Relaxed structures: Pnnm FeAs2(101) on I41/amd Mg2NF(001)

1 cell of FeAs2(101) on 2 of Mg2NF(001), with [10-1] along [110]; the film is strained by −1.2% and −1.6% in the plane and +0.5% along its normal. The learned potential PET-MAD placed the film on the substrate, for up to three pairs of terminations. DFT then relaxed up to 6 Å on each side of the interface, with the rest of the substrate held and the rest of the film rigid, and the same atoms of each slab alone.

The interface (36 As, 16 F, 18 Fe, 32 Mg and 16 N atoms), relaxed in r2SCAN+rVV10:
118
Lattice="4.1561 4.1561 0 -4.1561 4.1561 0 0 0 56" pbc="T T F"
Mg 2.074 2.078 7.52
Mg 2.074 6.234 7.52
F -0.002 2.078 7.582
F -0.002 6.234 7.582
N -2.082 4.156 7.851
N 2.074 4.156 7.851
Mg -0.003 4.154 8.108
Mg 4.153 4.154 8.108
Mg -2.08 4.155 9.947
Mg 2.076 4.155 9.947
N -0.002 4.156 10.323
N 4.155 4.156 10.323
F 2.077 2.076 10.38
F 2.077 6.233 10.38
Mg -0.002 2.077 10.712
Mg -0.002 6.234 10.712
Mg 0 0 12.455
Mg 0 4.156 12.455
N 0 2.078 12.823
F -2.078 4.156 12.823
F 2.078 4.156 12.823
N 0 6.234 12.823
Mg -2.078 2.078 13.192
Mg 2.078 2.078 13.192
Mg 0 2.078 14.951
Mg 0 6.234 14.951
F 0 0 15.32
N -2.078 2.078 15.32
N 2.078 2.078 15.32
F 0 4.156 15.32
Mg -2.078 4.156 15.689
Mg 2.078 4.156 15.689
Mg -2.078 2.078 17.448
Mg 2.078 2.078 17.448
F 0 2.078 17.817
N -2.078 4.156 17.817
N 2.078 4.156 17.817
F 0 6.234 17.817
Mg 0 0 18.185
Mg 0 4.156 18.185
Mg -2.078 4.156 19.945
Mg 2.078 4.156 19.945
N 0 0 20.313
F -2.078 2.078 20.313
F 2.078 2.078 20.313
N 0 4.156 20.313
Mg 0 2.078 20.682
Mg 0 6.234 20.682
Mg 0.006 4.154 22.449
Mg -4.142 4.156 22.506
N 0.03 2.094 22.8
F 2.092 4.148 22.754
N -0.011 6.215 22.787
F -2.065 4.165 22.981
Mg 2.087 2.111 23.119
Mg 2.09 6.193 23.106
F -4.138 4.155 24.851
Mg 0.04 6.223 24.927
Mg -0.014 2.067 24.981
F 0.01 4.132 25.155
N 2.079 6.208 25.186
Mg -2.076 4.093 25.398
N -2.056 6.216 25.387
Mg 2.123 4.229 25.776
As -1.713 6.047 27.442
As -2.883 2.972 27.748
Fe -0.828 3.934 28.105
Fe 3.412 3.852 28.144
As 0.09 1.805 28.331
As 1.303 4.777 28.452
As -1.856 3.997 30.143
As -0.717 6.975 30.143
Fe 0.241 0.781 30.571
Fe 0.242 4.908 30.581
As 1.16 2.831 31.027
As 2.311 5.839 31.031
As -0.892 4.937 32.642
As 0.257 7.948 32.644
Fe 1.19 1.714 33.098
Fe 1.192 5.87 33.098
As -0.882 2.658 33.554
As 2.126 3.793 33.552
As -2.944 4.747 35.169
As 0.064 5.892 35.167
Fe -2.009 2.669 35.623
Fe 2.145 2.669 35.624
As 0.074 3.613 36.08
As 3.081 4.748 36.077
As -1.989 5.702 37.694
As 1.019 6.848 37.692
Fe -1.053 3.625 38.148
Fe 3.1 3.625 38.149
As -0.119 1.548 38.602
As 1.029 4.569 38.605
As -2.182 3.647 40.217
As -1.033 6.658 40.219
Fe -0.1 0.424 40.674
Fe -0.098 4.58 40.674
As 0.836 2.503 41.127
As 1.985 5.524 41.13
As -1.226 4.603 42.743
As -0.078 7.613 42.744
Fe 0.855 1.379 43.199
Fe 0.858 5.535 43.199
As -1.216 2.323 43.655
As 1.792 3.459 43.652
As -3.245 4.429 45.286
As -0.25 5.591 45.287
Fe 1.823 2.329 45.696
Fe 1.808 6.501 45.695
As -0.251 3.28 46.144
As 2.756 4.427 46.142
As -2.221 5.442 48.004
As 0.764 6.615 48.012
Fe -1.282 3.318 48.158
Fe 2.797 3.394 48.156
As -0.459 1.27 48.601
As 0.748 4.219 48.607

The strained slab of Pnnm FeAs2(101) alone (36 As and 18 Fe atoms), relaxed in r2SCAN+rVV10:
54
Lattice="4.1561 4.1561 0 -4.1561 4.1561 0 0 0 34.56" pbc="T T F"
As -2.69 2.986 6.787
As -1.497 5.951 6.787
Fe 3.578 3.808 7.276
Fe -0.675 3.906 7.275
As 0.276 1.772 7.502
As 1.445 4.76 7.503
As -1.721 3.922 9.278
As -0.56 6.919 9.278
Fe 0.372 0.719 9.707
Fe 0.391 4.855 9.707
As 1.295 2.775 10.149
As 2.448 5.778 10.15
As -0.749 4.882 11.773
As 0.4 7.893 11.775
Fe 1.333 1.659 12.23
Fe 1.335 5.815 12.229
As -0.738 2.603 12.686
As 2.269 3.738 12.683
As -2.801 4.692 14.3
As 0.207 5.838 14.298
Fe -1.865 2.615 14.755
Fe 2.288 2.615 14.755
As 0.217 3.559 15.211
As 3.225 4.694 15.208
As -1.845 5.648 16.825
As 1.162 6.793 16.824
Fe -0.91 3.57 17.28
Fe 3.244 3.57 17.28
As 0.024 1.493 17.733
As 1.173 4.514 17.736
As -2.038 3.593 19.349
As -0.89 6.603 19.35
Fe 0.043 0.369 19.805
Fe 0.046 4.526 19.805
As 0.98 2.449 20.259
As 2.128 5.47 20.261
As -1.083 4.548 21.874
As 0.066 7.559 21.876
Fe 0.999 1.325 22.33
Fe 1.001 5.481 22.33
As -1.073 2.269 22.786
As 1.935 3.404 22.784
As -3.102 4.374 24.417
As -0.107 5.536 24.419
Fe -2.204 2.291 24.826
Fe 1.966 2.275 24.827
As -0.107 3.226 25.276
As 2.9 4.372 25.273
As -2.077 5.387 27.135
As 0.907 6.561 27.143
Fe -1.139 3.263 27.29
Fe 2.94 3.339 27.288
As -0.316 1.216 27.733
As 0.891 4.165 27.738
